Relaxed structures from a DFT study of atomic H adsorbed on Si-terminated tetragonal MoSi2(112)

They can include metastable forms and reference structures, such as a clean host or a free molecule. Learned potentials proposed many of the starting structures, and made any amorphous part.

A slab (HMo24Si60), relaxed in rev-vdW-DF2 with the first 48 atoms held:
85
Lattice="12.8556 0 0 -3.222 9.6417 0 0 0 22.5" pbc="T T F"
Si 3.178 3.18 6
Si 9.606 3.18 6
Si -0.039 6.394 6
Si 6.389 6.394 6
Si 3.172 9.608 6
Si 9.6 9.608 6
Si 5.609 2.397 6.673
Si 12.036 2.397 6.673
Si 2.392 5.611 6.673
Si 8.82 5.611 6.673
Si -0.825 8.825 6.673
Si 5.603 8.825 6.673
Mo 1.581 1.583 7.321
Mo 8.009 1.583 7.321
Mo 4.793 4.797 7.321
Mo 11.22 4.797 7.321
Mo 1.576 8.011 7.321
Mo 8.004 8.011 7.321
Si 3.982 0.769 7.968
Si 10.41 0.769 7.968
Si 0.765 3.983 7.968
Si 7.193 3.983 7.968
Si 3.977 7.197 7.968
Si 10.404 7.197 7.968
Si 3.196 3.199 8.641
Si 9.624 3.199 8.641
Si -0.02 6.413 8.641
Si 6.407 6.413 8.641
Si 3.191 9.627 8.641
Si 9.619 9.627 8.641
Mo 5.597 2.385 9.289
Mo 12.024 2.385 9.289
Mo 2.38 5.599 9.289
Mo 8.808 5.599 9.289
Mo -0.836 8.813 9.289
Mo 5.591 8.813 9.289
Si 1.57 1.571 9.937
Si 7.997 1.571 9.937
Si 4.781 4.785 9.937
Si 11.209 4.785 9.937
Si 1.564 7.999 9.937
Si 7.992 7.999 9.937
Si 4 0.787 10.609
Si 10.428 0.787 10.609
Si 0.784 4.001 10.609
Si 7.212 4.001 10.609
Si 3.995 7.215 10.609
Si 10.423 7.215 10.609
Mo 3.19 3.192 11.265
Mo 9.615 3.189 11.263
Mo -0.026 6.404 11.265
Mo 6.409 6.401 11.256
Mo 3.18 9.623 11.259
Mo 9.613 9.618 11.261
Si 5.605 2.406 11.845
Si 12.033 2.403 11.846
Si 8.816 5.619 11.847
Si -0.824 8.832 11.846
Si 5.608 8.83 11.843
Si 2.398 5.613 11.86
Si 1.593 1.569 12.729
Si 8.015 1.568 12.723
Si 11.23 4.784 12.729
Si 1.596 7.992 12.737
Si 8.013 7.998 12.732
Si 4.791 4.799 12.757
Mo 4.015 7.226 13.146
Mo 4.022 0.81 13.174
Mo 10.45 0.806 13.173
Mo 0.799 4.015 13.162
Mo 7.23 4.018 13.168
Mo -2.405 7.234 13.167
Si 9.643 3.144 13.861
Si 3.193 3.176 13.853
Si 0.024 6.347 13.862
Si 6.425 6.366 13.857
Si 3.21 9.564 13.861
Si 9.641 9.573 13.858
Si -0.592 2.3 14.313
Si 5.809 2.303 14.311
Si 9.037 5.51 14.314
Si -0.605 8.72 14.312
Si 5.758 8.743 14.305
Si 2.591 5.519 14.474
H 2.52 5.537 15.981

A slab (HMo24Si60), relaxed in rev-vdW-DF2 with the first 48 atoms held:
85
Lattice="12.8556 0 0 -3.222 9.6417 0 0 0 22.5" pbc="T T F"
Si 3.178 3.18 6
Si 9.606 3.18 6
Si -0.039 6.394 6
Si 6.389 6.394 6
Si 3.172 9.608 6
Si 9.6 9.608 6
Si 5.609 2.397 6.673
Si 12.036 2.397 6.673
Si 2.392 5.611 6.673
Si 8.82 5.611 6.673
Si -0.825 8.825 6.673
Si 5.603 8.825 6.673
Mo 1.581 1.583 7.321
Mo 8.009 1.583 7.321
Mo 4.793 4.797 7.321
Mo 11.22 4.797 7.321
Mo 1.576 8.011 7.321
Mo 8.004 8.011 7.321
Si 3.982 0.769 7.968
Si 10.41 0.769 7.968
Si 0.765 3.983 7.968
Si 7.193 3.983 7.968
Si 3.977 7.197 7.968
Si 10.404 7.197 7.968
Si 3.196 3.199 8.641
Si 9.624 3.199 8.641
Si -0.02 6.413 8.641
Si 6.407 6.413 8.641
Si 3.191 9.627 8.641
Si 9.619 9.627 8.641
Mo 5.597 2.385 9.289
Mo 12.024 2.385 9.289
Mo 2.38 5.599 9.289
Mo 8.808 5.599 9.289
Mo -0.836 8.813 9.289
Mo 5.591 8.813 9.289
Si 1.57 1.571 9.937
Si 7.997 1.571 9.937
Si 4.781 4.785 9.937
Si 11.209 4.785 9.937
Si 1.564 7.999 9.937
Si 7.992 7.999 9.937
Si 4 0.787 10.609
Si 10.428 0.787 10.609
Si 0.784 4.001 10.609
Si 7.212 4.001 10.609
Si 3.995 7.215 10.609
Si 10.423 7.215 10.609
Mo 3.19 3.194 11.274
Mo 9.617 3.189 11.266
Mo -0.029 6.402 11.256
Mo 6.391 6.405 11.277
Mo 3.189 9.606 11.271
Mo 9.608 9.617 11.262
Si 2.372 5.641 11.816
Si 5.614 2.394 11.859
Si 12.039 2.404 11.853
Si 8.822 5.615 11.855
Si -0.819 8.826 11.856
Si 5.599 8.833 11.86
Si 1.582 1.562 12.723
Si 8.03 1.568 12.728
Si 4.824 4.772 12.693
Si 11.231 4.789 12.738
Si 1.576 7.993 12.745
Si 8.025 8.001 12.718
Mo 4.032 0.8 13.168
Mo 10.46 0.815 13.169
Mo 0.806 4.025 13.173
Mo 7.24 4.023 13.172
Mo -2.409 7.241 13.167
Mo 4.019 7.234 13.206
Si 3.249 3.078 13.867
Si 9.652 3.155 13.865
Si 0.007 6.387 13.855
Si 6.447 6.352 13.871
Si 3.226 9.574 13.858
Si 9.649 9.592 13.862
Si 2.708 5.349 14.208
Si -0.623 2.326 14.336
Si 5.895 2.257 14.349
Si 9.047 5.521 14.338
Si 5.917 8.696 14.342
Si -0.65 8.763 14.352
H 3.463 6.62 14.971

A slab (HMo24Si60), relaxed in rev-vdW-DF2 with the first 48 atoms held:
85
Lattice="12.8556 0 0 -3.222 9.6417 0 0 0 22.5" pbc="T T F"
Si 3.178 3.18 6
Si 9.606 3.18 6
Si -0.039 6.394 6
Si 6.389 6.394 6
Si 3.172 9.608 6
Si 9.6 9.608 6
Si 5.609 2.397 6.673
Si 12.036 2.397 6.673
Si 2.392 5.611 6.673
Si 8.82 5.611 6.673
Si -0.825 8.825 6.673
Si 5.603 8.825 6.673
Mo 1.581 1.583 7.321
Mo 8.009 1.583 7.321
Mo 4.793 4.797 7.321
Mo 11.22 4.797 7.321
Mo 1.576 8.011 7.321
Mo 8.004 8.011 7.321
Si 3.982 0.769 7.968
Si 10.41 0.769 7.968
Si 0.765 3.983 7.968
Si 7.193 3.983 7.968
Si 3.977 7.197 7.968
Si 10.404 7.197 7.968
Si 3.196 3.199 8.641
Si 9.624 3.199 8.641
Si -0.02 6.413 8.641
Si 6.407 6.413 8.641
Si 3.191 9.627 8.641
Si 9.619 9.627 8.641
Mo 5.597 2.385 9.289
Mo 12.024 2.385 9.289
Mo 2.38 5.599 9.289
Mo 8.808 5.599 9.289
Mo -0.836 8.813 9.289
Mo 5.591 8.813 9.289
Si 1.57 1.571 9.937
Si 7.997 1.571 9.937
Si 4.781 4.785 9.937
Si 11.209 4.785 9.937
Si 1.564 7.999 9.937
Si 7.992 7.999 9.937
Si 4 0.787 10.609
Si 10.428 0.787 10.609
Si 0.784 4.001 10.609
Si 7.212 4.001 10.609
Si 3.995 7.215 10.609
Si 10.423 7.215 10.609
Mo 3.183 3.192 11.264
Mo 9.616 3.183 11.263
Mo -0.035 6.403 11.267
Mo 6.406 6.408 11.28
Mo 3.179 9.617 11.266
Mo 9.615 9.619 11.259
Si 5.617 2.389 11.855
Si 12.034 2.401 11.854
Si 2.385 5.618 11.853
Si 8.8 5.635 11.874
Si -0.827 8.832 11.853
Si 5.634 8.8 11.874
Si 1.58 1.574 12.727
Si 7.99 1.585 12.698
Si 4.755 4.771 12.667
Si 11.227 4.777 12.71
Si 1.571 8.002 12.718
Si 8.031 8.03 12.669
Mo 4.016 0.816 13.172
Mo 10.456 0.807 13.167
Mo 0.803 4.029 13.174
Mo 7.237 4.026 13.176
Mo -2.402 7.236 13.168
Mo 4.024 7.235 13.175
Si 6.329 0.008 13.858
Si 9.644 3.113 13.854
Si 3.165 3.207 13.869
Si 6.309 6.311 13.858
Si -0.014 6.398 13.863
Si 9.632 9.582 13.857
Si -0.608 2.308 14.341
Si 5.549 2.592 14.346
Si 9.164 5.416 14.339
H 7.375 7.38 14.345
Si -0.691 8.805 14.345
Si 5.414 9.153 14.339
Si 2.441 5.689 14.351
